Relaxed structures from a DFT study of the reaction In (adatom) + Ge (top layer) → In (top layer) + Ge (adatom) (incorporation of an adatom) on clean Si(001)-2×1, with its top layer of Ge

They can include metastable forms and reference structures, such as a clean host or a free molecule. Learned potentials proposed many of the starting structures, and made any amorphous part.

A slab (Ge16H32InSi96, net moment 1 μB), relaxed in r2SCAN+rVV10 with the first 64 atoms held:
145
Lattice="15.3748 0 0 0 15.3748 0 0 0 25" pbc="T T F"
H 1.922 0.789 6
H 5.766 0.789 6
H 9.609 0.789 6
H 13.453 0.789 6
H 1.922 3.055 6
H 5.766 3.055 6
H 9.609 3.055 6
H 13.453 3.055 6
H 1.922 4.633 6
H 5.766 4.633 6
H 9.609 4.633 6
H 13.453 4.633 6
H 1.922 6.899 6
H 5.766 6.899 6
H 9.609 6.899 6
H 13.453 6.899 6
H 1.922 8.476 6
H 5.766 8.476 6
H 9.609 8.476 6
H 13.453 8.476 6
H 1.922 10.742 6
H 5.766 10.742 6
H 9.609 10.742 6
H 13.453 10.742 6
H 1.922 12.32 6
H 5.766 12.32 6
H 9.609 12.32 6
H 13.453 12.32 6
H 1.922 14.586 6
H 5.766 14.586 6
H 9.609 14.586 6
H 13.453 14.586 6
Si 1.922 1.922 6.968
Si 5.766 1.922 6.968
Si 9.609 1.922 6.968
Si 13.453 1.922 6.968
Si 1.922 5.766 6.968
Si 5.766 5.766 6.968
Si 9.609 5.766 6.968
Si 13.453 5.766 6.968
Si 1.922 9.609 6.968
Si 5.766 9.609 6.968
Si 9.609 9.609 6.968
Si 13.453 9.609 6.968
Si 1.922 13.453 6.968
Si 5.766 13.453 6.968
Si 9.609 13.453 6.968
Si 13.453 13.453 6.968
Si 0 1.922 8.327
Si 3.844 1.922 8.327
Si 7.687 1.922 8.327
Si 11.531 1.922 8.327
Si 0 5.766 8.327
Si 3.844 5.766 8.327
Si 7.687 5.766 8.327
Si 11.531 5.766 8.327
Si 0 9.609 8.327
Si 3.844 9.609 8.327
Si 7.687 9.609 8.327
Si 11.531 9.609 8.327
Si 0 13.453 8.327
Si 3.844 13.453 8.327
Si 7.687 13.453 8.327
Si 11.531 13.453 8.327
Si 3.877 0.008 9.668
Si 7.673 0.001 9.68
Si 11.58 0.001 9.684
Si 15.36 0.003 9.678
Si 3.868 3.837 9.689
Si 7.653 3.845 9.699
Si 11.543 3.84 9.688
Si 15.333 3.843 9.679
Si 3.899 7.687 9.689
Si 7.679 7.692 9.696
Si 11.568 7.694 9.701
Si 15.361 7.687 9.681
Si 3.838 11.524 9.665
Si 7.652 11.528 9.688
Si 11.544 11.529 9.683
Si 15.325 11.531 9.677
Si 1.939 0.004 10.96
Si 9.628 0.022 10.967
Si 1.905 3.841 10.964
Si 9.599 3.84 10.999
Si 1.944 7.685 10.962
Si 9.621 7.711 11.013
Si 1.894 11.531 10.963
Si 9.602 11.536 10.989
Si 5.768 0.02 11.081
Si 13.481 0.012 11.11
Si 5.754 3.818 11.132
Si 13.438 3.843 11.104
Si 5.797 7.676 11.132
Si 13.478 7.686 11.116
Si 5.723 11.503 11.068
Si 13.433 11.536 11.104
Si 1.924 1.92 12.303
Si 9.587 1.915 12.341
Si 1.926 5.764 12.298
Si 9.619 5.773 12.335
Si 1.909 9.607 12.297
Si 1.925 13.456 12.292
Si 9.657 13.475 12.296
Si 9.57 9.649 12.382
Si 5.698 13.443 12.396
Si 13.452 1.933 12.508
Si 5.769 5.742 12.524
Si 13.457 5.755 12.5
Si 5.735 9.617 12.513
Si 13.455 9.618 12.498
Si 13.479 13.461 12.488
Si 5.785 1.895 12.551
Si 7.702 13.421 13.578
Si 3.772 1.777 13.797
Si 11.463 1.805 13.791
Si 0.07 2.052 13.79
Si 7.763 5.503 13.761
Si 0.072 5.635 13.782
Si 3.77 5.882 13.794
Si 11.499 5.92 13.825
Si 11.497 9.444 13.829
Si 3.751 9.468 13.791
Si 0.065 9.739 13.79
Si 7.686 9.708 13.834
Si 0.082 13.331 13.781
Si 3.779 13.575 13.777
Si 11.501 13.633 13.772
Si 7.785 1.866 13.855
Ge 0.939 0.005 14.602
Ge 2.907 3.83 14.602
Ge 10.6 3.863 14.601
Ge 0.922 7.685 14.6
Ge 2.912 11.528 14.592
Ge 10.737 11.551 14.581
In 8.806 7.621 14.969
Ge 8.546 15.283 15.092
Ge 8.319 11.615 15.197
Ge 11.074 0.011 15.424
Ge 0.524 3.845 15.4
Ge 8.234 3.765 15.402
Ge 3.308 7.677 15.408
Ge 0.528 11.538 15.397
Ge 3.333 15.355 15.405
Ge 11.42 7.679 15.531
Ge 6.944 13.605 15.954

A slab (Ge16H32InSi96, net moment 1 μB), relaxed in r2SCAN+rVV10 with the first 64 atoms held:
145
Lattice="15.3748 0 0 0 15.3748 0 0 0 25" pbc="T T F"
H 1.922 0.789 6
H 5.766 0.789 6
H 9.609 0.789 6
H 13.453 0.789 6
H 1.922 3.055 6
H 5.766 3.055 6
H 9.609 3.055 6
H 13.453 3.055 6
H 1.922 4.633 6
H 5.766 4.633 6
H 9.609 4.633 6
H 13.453 4.633 6
H 1.922 6.899 6
H 5.766 6.899 6
H 9.609 6.899 6
H 13.453 6.899 6
H 1.922 8.476 6
H 5.766 8.476 6
H 9.609 8.476 6
H 13.453 8.476 6
H 1.922 10.742 6
H 5.766 10.742 6
H 9.609 10.742 6
H 13.453 10.742 6
H 1.922 12.32 6
H 5.766 12.32 6
H 9.609 12.32 6
H 13.453 12.32 6
H 1.922 14.586 6
H 5.766 14.586 6
H 9.609 14.586 6
H 13.453 14.586 6
Si 1.922 1.922 6.968
Si 5.766 1.922 6.968
Si 9.609 1.922 6.968
Si 13.453 1.922 6.968
Si 1.922 5.766 6.968
Si 5.766 5.766 6.968
Si 9.609 5.766 6.968
Si 13.453 5.766 6.968
Si 1.922 9.609 6.968
Si 5.766 9.609 6.968
Si 9.609 9.609 6.968
Si 13.453 9.609 6.968
Si 1.922 13.453 6.968
Si 5.766 13.453 6.968
Si 9.609 13.453 6.968
Si 13.453 13.453 6.968
Si 0 1.922 8.327
Si 3.844 1.922 8.327
Si 7.687 1.922 8.327
Si 11.531 1.922 8.327
Si 0 5.766 8.327
Si 3.844 5.766 8.327
Si 7.687 5.766 8.327
Si 11.531 5.766 8.327
Si 0 9.609 8.327
Si 3.844 9.609 8.327
Si 7.687 9.609 8.327
Si 11.531 9.609 8.327
Si 0 13.453 8.327
Si 3.844 13.453 8.327
Si 7.687 13.453 8.327
Si 11.531 13.453 8.327
Si 7.668 0 9.683
Si 11.579 0 9.687
Si 3.848 3.843 9.688
Si 7.647 3.846 9.691
Si 11.559 3.847 9.69
Si 15.335 3.843 9.689
Si 3.898 7.687 9.688
Si 7.68 7.684 9.682
Si 11.571 7.681 9.678
Si 15.368 7.688 9.681
Si 3.854 11.534 9.679
Si 7.644 11.53 9.687
Si 11.529 11.54 9.664
Si 15.335 11.534 9.676
Si 3.882 15.37 9.694
Si 15.356 15.372 9.689
Si 9.624 0.002 10.962
Si 1.897 3.851 10.99
Si 9.604 3.857 10.973
Si 1.95 7.662 10.972
Si 9.629 7.68 10.974
Si 1.904 11.507 10.971
Si 9.594 11.52 10.973
Si 1.93 15.358 10.987
Si 5.785 0.003 11.121
Si 13.474 0.012 11.129
Si 5.739 3.84 11.109
Si 13.448 3.861 11.129
Si 5.802 7.676 11.113
Si 13.469 7.671 11.089
Si 5.74 11.533 11.106
Si 13.417 11.567 11.062
Si 1.914 1.913 12.314
Si 9.607 1.926 12.297
Si 1.892 5.769 12.341
Si 9.612 5.769 12.333
Si 1.973 9.584 12.304
Si 9.615 9.598 12.319
Si 1.892 13.415 12.324
Si 9.599 13.452 12.296
Si 13.409 9.64 12.388
Si 5.751 1.925 12.52
Si 13.449 1.937 12.523
Si 5.755 5.753 12.514
Si 13.488 5.78 12.538
Si 5.792 9.608 12.492
Si 5.759 13.451 12.512
Si 13.424 13.453 12.512
Si 0.029 9.684 13.601
Si 3.758 1.796 13.806
Si 11.447 1.825 13.794
Si 0.063 2.085 13.811
Si 7.755 2.055 13.78
Si 7.751 5.581 13.761
Si 3.765 5.894 13.794
Si 11.504 5.936 13.819
Si 3.823 9.419 13.785
Si 11.511 9.474 13.786
Si 7.766 9.789 13.756
Si 7.755 13.327 13.787
Si 0.027 13.355 13.821
Si 3.762 13.575 13.793
Si 11.437 13.583 13.796
Si 0.099 5.76 13.861
Ge 0.922 0.036 14.634
Ge 8.637 0.006 14.601
Ge 2.889 3.853 14.611
Ge 10.592 3.89 14.607
Ge 3.022 11.478 14.588
Ge 10.599 11.512 14.596
In 8.849 7.686 14.946
Ge 0.815 7.751 15.064
Ge 0.606 11.46 15.246
Ge 11.008 0.016 15.412
Ge 8.218 3.836 15.432
Ge 0.517 3.888 15.407
Ge 3.351 7.68 15.421
Ge 8.223 11.537 15.428
Ge 3.311 15.366 15.413
Ge 11.472 7.723 15.503
Ge 14.561 9.38 15.939

A slab (Ge16H32InSi96, net moment 1 μB), relaxed in r2SCAN+rVV10 with the first 64 atoms held:
145
Lattice="15.3748 0 0 0 15.3748 0 0 0 25" pbc="T T F"
H 1.922 0.789 6
H 5.766 0.789 6
H 9.609 0.789 6
H 13.453 0.789 6
H 1.922 3.055 6
H 5.766 3.055 6
H 9.609 3.055 6
H 13.453 3.055 6
H 1.922 4.633 6
H 5.766 4.633 6
H 9.609 4.633 6
H 13.453 4.633 6
H 1.922 6.899 6
H 5.766 6.899 6
H 9.609 6.899 6
H 13.453 6.899 6
H 1.922 8.476 6
H 5.766 8.476 6
H 9.609 8.476 6
H 13.453 8.476 6
H 1.922 10.742 6
H 5.766 10.742 6
H 9.609 10.742 6
H 13.453 10.742 6
H 1.922 12.32 6
H 5.766 12.32 6
H 9.609 12.32 6
H 13.453 12.32 6
H 1.922 14.586 6
H 5.766 14.586 6
H 9.609 14.586 6
H 13.453 14.586 6
Si 1.922 1.922 6.968
Si 5.766 1.922 6.968
Si 9.609 1.922 6.968
Si 13.453 1.922 6.968
Si 1.922 5.766 6.968
Si 5.766 5.766 6.968
Si 9.609 5.766 6.968
Si 13.453 5.766 6.968
Si 1.922 9.609 6.968
Si 5.766 9.609 6.968
Si 9.609 9.609 6.968
Si 13.453 9.609 6.968
Si 1.922 13.453 6.968
Si 5.766 13.453 6.968
Si 9.609 13.453 6.968
Si 13.453 13.453 6.968
Si 0 1.922 8.327
Si 3.844 1.922 8.327
Si 7.687 1.922 8.327
Si 11.531 1.922 8.327
Si 0 5.766 8.327
Si 3.844 5.766 8.327
Si 7.687 5.766 8.327
Si 11.531 5.766 8.327
Si 0 9.609 8.327
Si 3.844 9.609 8.327
Si 7.687 9.609 8.327
Si 11.531 9.609 8.327
Si 0 13.453 8.327
Si 3.844 13.453 8.327
Si 7.687 13.453 8.327
Si 11.531 13.453 8.327
Si 3.885 -0.001 9.693
Si 11.577 0.001 9.685
Si 15.366 0 9.694
Si 3.857 3.845 9.684
Si 7.645 3.847 9.694
Si 11.551 3.842 9.679
Si 15.339 3.847 9.691
Si 3.885 7.687 9.683
Si 7.691 7.678 9.671
Si 11.576 7.685 9.686
Si 15.357 7.685 9.679
Si 3.847 11.532 9.68
Si 7.652 11.535 9.68
Si 11.542 11.535 9.674
Si 15.323 11.534 9.682
Si 7.658 15.37 9.694
Si 9.604 3.85 10.973
Si 1.913 3.861 10.989
Si 1.933 7.71 10.97
Si 9.63 7.685 10.978
Si 9.598 11.523 10.97
Si 1.892 11.556 10.972
Si 1.945 15.367 10.994
Si 9.623 15.37 10.963
Si 13.471 0.004 11.12
Si 5.737 3.832 11.12
Si 13.435 3.837 11.11
Si 5.806 7.659 11.077
Si 13.473 7.687 11.109
Si 13.421 11.549 11.1
Si 5.747 11.553 11.083
Si 5.772 15.352 11.142
Si 1.924 1.932 12.317
Si 9.61 1.919 12.297
Si 1.942 5.805 12.326
Si 9.617 5.765 12.326
Si 1.85 9.631 12.301
Si 9.587 9.606 12.32
Si 1.946 13.448 12.344
Si 9.602 13.447 12.302
Si 5.798 9.599 12.402
Si 5.757 1.912 12.525
Si 13.455 1.926 12.521
Si 5.783 5.761 12.515
Si 13.448 5.756 12.496
Si 13.409 9.627 12.474
Si 13.448 13.46 12.513
Si 5.72 13.425 12.559
Si 3.793 9.546 13.593
Si 7.718 9.783 13.745
Si 3.771 1.761 13.818
Si 11.452 1.81 13.793
Si 7.762 2.037 13.783
Si 0.075 2.052 13.806
Si 0.066 5.641 13.782
Si 7.766 5.568 13.763
Si 3.805 5.861 13.823
Si 11.493 5.927 13.825
Si 11.463 9.463 13.807
Si 15.369 9.806 13.774
Si 0.065 13.327 13.791
Si 7.746 13.308 13.783
Si 11.449 13.569 13.795
Si 3.728 13.451 13.88
Ge 2.906 3.807 14.642
Ge 10.592 3.871 14.608
Ge 0.776 7.743 14.583
Ge 10.568 11.514 14.608
Ge 0.939 15.368 14.611
Ge 8.638 15.356 14.604
In 8.82 7.693 14.935
Ge 2.985 11.456 15.074
Ge 3.192 7.76 15.224
Ge 11.01 0.001 15.409
Ge 8.22 3.82 15.436
Ge 0.515 3.857 15.414
Ge 0.455 11.54 15.416
Ge 8.18 11.521 15.431
Ge 3.311 15.332 15.416
Ge 11.425 7.704 15.524
Ge 4.586 9.797 15.943

A slab (Ge16H32InSi96, net moment 1 μB), relaxed in r2SCAN+rVV10 with the first 64 atoms held:
145
Lattice="15.3748 0 0 0 15.3748 0 0 0 25" pbc="T T F"
H 1.922 0.789 6
H 5.766 0.789 6
H 9.609 0.789 6
H 13.453 0.789 6
H 1.922 3.055 6
H 5.766 3.055 6
H 9.609 3.055 6
H 13.453 3.055 6
H 1.922 4.633 6
H 5.766 4.633 6
H 9.609 4.633 6
H 13.453 4.633 6
H 1.922 6.899 6
H 5.766 6.899 6
H 9.609 6.899 6
H 13.453 6.899 6
H 1.922 8.476 6
H 5.766 8.476 6
H 9.609 8.476 6
H 13.453 8.476 6
H 1.922 10.742 6
H 5.766 10.742 6
H 9.609 10.742 6
H 13.453 10.742 6
H 1.922 12.32 6
H 5.766 12.32 6
H 9.609 12.32 6
H 13.453 12.32 6
H 1.922 14.586 6
H 5.766 14.586 6
H 9.609 14.586 6
H 13.453 14.586 6
Si 1.922 1.922 6.968
Si 5.766 1.922 6.968
Si 9.609 1.922 6.968
Si 13.453 1.922 6.968
Si 1.922 5.766 6.968
Si 5.766 5.766 6.968
Si 9.609 5.766 6.968
Si 13.453 5.766 6.968
Si 1.922 9.609 6.968
Si 5.766 9.609 6.968
Si 9.609 9.609 6.968
Si 13.453 9.609 6.968
Si 1.922 13.453 6.968
Si 5.766 13.453 6.968
Si 9.609 13.453 6.968
Si 13.453 13.453 6.968
Si 0 1.922 8.327
Si 3.844 1.922 8.327
Si 7.687 1.922 8.327
Si 11.531 1.922 8.327
Si 0 5.766 8.327
Si 3.844 5.766 8.327
Si 7.687 5.766 8.327
Si 11.531 5.766 8.327
Si 0 9.609 8.327
Si 3.844 9.609 8.327
Si 7.687 9.609 8.327
Si 11.531 9.609 8.327
Si 0 13.453 8.327
Si 3.844 13.453 8.327
Si 7.687 13.453 8.327
Si 11.531 13.453 8.327
Si 3.848 0.003 9.678
Si 7.629 0 9.686
Si 15.33 0.008 9.67
Si 3.883 3.839 9.675
Si 7.688 3.844 9.697
Si 11.567 3.844 9.698
Si 15.348 3.836 9.689
Si 3.867 7.687 9.685
Si 7.666 7.692 9.702
Si 11.55 7.689 9.692
Si 15.326 7.688 9.685
Si 0.005 11.525 9.661
Si 3.885 11.536 9.671
Si 7.678 11.528 9.685
Si 11.566 11.531 9.683
Si 11.533 15.372 9.687
Si 1.894 0.004 10.961
Si 9.57 0.014 10.979
Si 1.937 3.838 10.961
Si 9.635 3.847 11.021
Si 1.905 7.685 10.96
Si 9.615 7.696 11.014
Si 1.945 11.533 10.96
Si 9.624 11.531 10.994
Si 5.725 0.015 11.108
Si 13.44 0.021 11.087
Si 5.777 3.831 11.093
Si 13.464 3.816 11.131
Si 5.758 7.688 11.12
Si 13.435 7.678 11.127
Si 13.497 11.51 11.06
Si 5.775 11.552 11.089
Si 1.914 1.92 12.305
Si 1.918 5.762 12.292
Si 1.929 9.609 12.293
Si 1.905 13.456 12.291
Si 9.546 13.46 12.322
Si 9.637 1.909 12.35
Si 9.639 5.785 12.369
Si 9.668 9.623 12.363
Si 13.504 13.44 12.393
Si 5.762 1.93 12.514
Si 5.736 5.743 12.483
Si 13.454 5.739 12.509
Si 5.729 9.64 12.475
Si 13.485 9.627 12.496
Si 5.725 13.467 12.491
Si 13.42 1.895 12.552
Si 11.507 13.402 13.594
Si 7.713 9.71 13.741
Si 0.06 1.777 13.795
Si 7.749 1.755 13.798
Si 3.767 2.059 13.794
Si 3.761 5.635 13.782
Si 7.699 5.701 13.783
Si 11.502 5.659 13.835
Si 0.073 5.878 13.779
Si 0.086 9.47 13.782
Si 11.545 9.657 13.842
Si 3.766 9.757 13.794
Si 3.745 13.342 13.78
Si 0.047 13.572 13.774
Si 7.676 13.715 13.806
Si 11.432 1.909 13.876
Ge 2.89 0.015 14.602
Ge 8.693 3.741 14.601
Ge 0.927 3.828 14.601
Ge 2.915 7.694 14.591
Ge 0.919 11.53 14.591
Ge 8.557 11.71 14.582
In 8.704 7.708 15.006
Ge 10.69 15.301 15.078
Ge 11.322 7.662 15.159
Ge 10.969 11.596 15.216
Ge 8.156 0.029 15.446
Ge 3.311 3.85 15.404
Ge 11.055 3.807 15.387
Ge 0.527 7.674 15.393
Ge 3.303 11.553 15.402
Ge 0.496 15.353 15.4
Ge 12.301 13.649 15.942

A slab (Ge16H32InSi96, net moment 1 μB), relaxed in r2SCAN+rVV10 with the first 64 atoms held:
145
Lattice="15.3748 0 0 0 15.3748 0 0 0 25" pbc="T T F"
H 1.922 0.789 6
H 5.766 0.789 6
H 9.609 0.789 6
H 13.453 0.789 6
H 1.922 3.055 6
H 5.766 3.055 6
H 9.609 3.055 6
H 13.453 3.055 6
H 1.922 4.633 6
H 5.766 4.633 6
H 9.609 4.633 6
H 13.453 4.633 6
H 1.922 6.899 6
H 5.766 6.899 6
H 9.609 6.899 6
H 13.453 6.899 6
H 1.922 8.476 6
H 5.766 8.476 6
H 9.609 8.476 6
H 13.453 8.476 6
H 1.922 10.742 6
H 5.766 10.742 6
H 9.609 10.742 6
H 13.453 10.742 6
H 1.922 12.32 6
H 5.766 12.32 6
H 9.609 12.32 6
H 13.453 12.32 6
H 1.922 14.586 6
H 5.766 14.586 6
H 9.609 14.586 6
H 13.453 14.586 6
Si 1.922 1.922 6.968
Si 5.766 1.922 6.968
Si 9.609 1.922 6.968
Si 13.453 1.922 6.968
Si 1.922 5.766 6.968
Si 5.766 5.766 6.968
Si 9.609 5.766 6.968
Si 13.453 5.766 6.968
Si 1.922 9.609 6.968
Si 5.766 9.609 6.968
Si 9.609 9.609 6.968
Si 13.453 9.609 6.968
Si 1.922 13.453 6.968
Si 5.766 13.453 6.968
Si 9.609 13.453 6.968
Si 13.453 13.453 6.968
Si 0 1.922 8.327
Si 3.844 1.922 8.327
Si 7.687 1.922 8.327
Si 11.531 1.922 8.327
Si 0 5.766 8.327
Si 3.844 5.766 8.327
Si 7.687 5.766 8.327
Si 11.531 5.766 8.327
Si 0 9.609 8.327
Si 3.844 9.609 8.327
Si 7.687 9.609 8.327
Si 11.531 9.609 8.327
Si 0 13.453 8.327
Si 3.844 13.453 8.327
Si 7.687 13.453 8.327
Si 11.531 13.453 8.327
Si 11.54 0.001 9.688
Si 3.885 3.838 9.677
Si 11.572 3.846 9.695
Si 15.35 3.843 9.691
Si 7.688 3.85 9.698
Si 3.87 7.687 9.686
Si 7.649 7.687 9.688
Si 11.542 7.687 9.683
Si 15.347 7.678 9.665
Si 3.876 11.537 9.669
Si 7.664 11.534 9.681
Si 11.577 11.532 9.674
Si 15.365 11.537 9.676
Si 3.86 15.372 9.691
Si 7.645 15.372 9.697
Si 15.319 15.372 9.69
Si 1.939 3.837 10.963
Si 9.64 3.886 11.014
Si 1.911 7.68 10.958
Si 9.591 7.704 10.988
Si 1.939 11.529 10.965
Si 9.629 11.559 10.952
Si 1.897 15.369 10.967
Si 9.595 15.371 10.991
Si 5.781 3.825 11.101
Si 13.463 3.841 11.135
Si 5.758 7.693 11.124
Si 13.456 7.653 11.071
Si 13.476 11.543 11.092
Si 5.76 11.552 11.092
Si 5.746 15.363 11.133
Si 13.418 15.366 11.128
Si 1.917 1.917 12.301
Si 9.609 1.935 12.321
Si 1.922 5.76 12.295
Si 1.908 9.6 12.291
Si 9.539 9.652 12.29
Si 1.917 13.448 12.307
Si 9.588 13.441 12.33
Si 9.662 5.821 12.377
Si 13.483 9.589 12.406
Si 5.761 1.917 12.524
Si 13.444 1.911 12.528
Si 5.735 5.743 12.487
Si 13.447 5.769 12.528
Si 5.728 9.64 12.491
Si 5.78 13.44 12.541
Si 13.441 13.438 12.528
Si 11.473 9.521 13.606
Si 7.701 9.961 13.724
Si 7.751 1.732 13.812
Si 0.07 1.787 13.798
Si 3.762 2.046 13.797
Si 11.451 2.04 13.821
Si 3.761 5.63 13.792
Si 7.715 5.711 13.762
Si 0.076 5.893 13.782
Si 0.044 9.473 13.767
Si 3.748 9.749 13.784
Si 3.767 13.313 13.799
Si 11.448 13.336 13.832
Si 7.787 13.427 13.814
Si 0.064 13.577 13.795
Si 11.5 5.783 13.896
Ge 8.706 3.745 14.626
Ge 0.929 3.842 14.602
Ge 2.904 7.69 14.59
Ge 0.898 11.517 14.602
Ge 2.905 15.365 14.605
Ge 10.525 0 14.655
In 8.675 7.836 14.915
Ge 10.678 11.426 15.131
Ge 3.31 3.84 15.409
Ge 11.064 3.872 15.418
Ge 0.511 7.693 15.388
Ge 11.265 7.764 15.358
Ge 3.288 11.524 15.414
Ge 8.153 15.291 15.419
Ge 0.522 15.369 15.409
Ge 8.139 11.587 15.474
Ge 12.533 9.943 15.842

A slab (Ge16H32InSi96, net moment 1 μB), relaxed in r2SCAN+rVV10 with the first 64 atoms held:
145
Lattice="15.3748 0 0 0 15.3748 0 0 0 25" pbc="T T F"
H 1.922 0.789 6
H 5.766 0.789 6
H 9.609 0.789 6
H 13.453 0.789 6
H 1.922 3.055 6
H 5.766 3.055 6
H 9.609 3.055 6
H 13.453 3.055 6
H 1.922 4.633 6
H 5.766 4.633 6
H 9.609 4.633 6
H 13.453 4.633 6
H 1.922 6.899 6
H 5.766 6.899 6
H 9.609 6.899 6
H 13.453 6.899 6
H 1.922 8.476 6
H 5.766 8.476 6
H 9.609 8.476 6
H 13.453 8.476 6
H 1.922 10.742 6
H 5.766 10.742 6
H 9.609 10.742 6
H 13.453 10.742 6
H 1.922 12.32 6
H 5.766 12.32 6
H 9.609 12.32 6
H 13.453 12.32 6
H 1.922 14.586 6
H 5.766 14.586 6
H 9.609 14.586 6
H 13.453 14.586 6
Si 1.922 1.922 6.968
Si 5.766 1.922 6.968
Si 9.609 1.922 6.968
Si 13.453 1.922 6.968
Si 1.922 5.766 6.968
Si 5.766 5.766 6.968
Si 9.609 5.766 6.968
Si 13.453 5.766 6.968
Si 1.922 9.609 6.968
Si 5.766 9.609 6.968
Si 9.609 9.609 6.968
Si 13.453 9.609 6.968
Si 1.922 13.453 6.968
Si 5.766 13.453 6.968
Si 9.609 13.453 6.968
Si 13.453 13.453 6.968
Si 0 1.922 8.327
Si 3.844 1.922 8.327
Si 7.687 1.922 8.327
Si 11.531 1.922 8.327
Si 0 5.766 8.327
Si 3.844 5.766 8.327
Si 7.687 5.766 8.327
Si 11.531 5.766 8.327
Si 0 9.609 8.327
Si 3.844 9.609 8.327
Si 7.687 9.609 8.327
Si 11.531 9.609 8.327
Si 0 13.453 8.327
Si 3.844 13.453 8.327
Si 7.687 13.453 8.327
Si 11.531 13.453 8.327
Si 3.838 0.009 9.667
Si 7.643 0 9.681
Si 11.544 0.004 9.682
Si 15.324 0.002 9.678
Si 3.885 3.836 9.676
Si 7.68 3.842 9.691
Si 11.567 3.838 9.695
Si 15.361 3.841 9.675
Si 3.877 7.693 9.699
Si 7.661 7.69 9.702
Si 11.539 7.691 9.699
Si 15.327 7.687 9.682
Si 3.877 11.528 9.664
Si 7.685 11.531 9.687
Si 11.574 11.528 9.694
Si 15.365 11.53 9.673
Si 1.894 -0.001 10.963
Si 1.94 3.843 10.959
Si 9.623 3.854 11.009
Si 1.905 7.689 10.961
Si 9.595 7.711 11.023
Si 1.942 11.528 10.958
Si 9.632 11.496 11.004
Si 9.59 15.359 10.973
Si 5.722 0.026 11.073
Si 13.434 -0.001 11.108
Si 5.779 3.832 11.099
Si 13.482 3.838 11.104
Si 5.773 7.708 11.145
Si 13.437 7.684 11.117
Si 5.768 11.525 11.069
Si 13.49 11.522 11.099
Si 1.911 1.923 12.296
Si 9.58 1.895 12.334
Si 1.921 5.765 12.293
Si 1.922 9.611 12.3
Si 1.937 13.449 12.292
Si 9.672 13.439 12.311
Si 9.647 5.784 12.352
Si 9.605 9.612 12.409
Si 5.718 13.47 12.402
Si 5.737 1.916 12.515
Si 13.461 1.919 12.501
Si 5.734 5.742 12.484
Si 13.457 5.745 12.498
Si 13.454 9.615 12.501
Si 5.771 9.66 12.532
Si 13.495 13.446 12.481
Si 7.724 13.548 13.594
Si 0.07 1.785 13.796
Si 7.704 1.78 13.846
Si 11.467 2.036 13.784
Si 3.751 2.06 13.794
Si 3.761 5.638 13.787
Si 7.712 5.693 13.755
Si 11.501 5.671 13.814
Si 0.07 5.887 13.777
Si 0.068 9.475 13.782
Si 11.501 9.691 13.821
Si 3.77 9.759 13.79
Si 3.794 13.33 13.776
Si 11.536 13.254 13.782
Si 0.094 13.567 13.778
Si 7.72 9.828 13.877
Ge 0.928 3.841 14.6
Ge 8.692 3.764 14.634
Ge 2.916 7.701 14.593
Ge 0.943 11.517 14.601
Ge 10.753 15.315 14.593
Ge 2.917 15.371 14.593
In 8.645 7.733 15.006
Ge 11.268 7.675 15.097
Ge 8.6 11.702 15.087
Ge 8.342 15.302 15.238
Ge 11.073 3.835 15.399
Ge 3.31 3.851 15.409
Ge 0.527 7.681 15.39
Ge 11.131 11.512 15.413
Ge 3.338 11.551 15.403
Ge 0.533 15.357 15.399
Ge 6.94 13.304 15.94
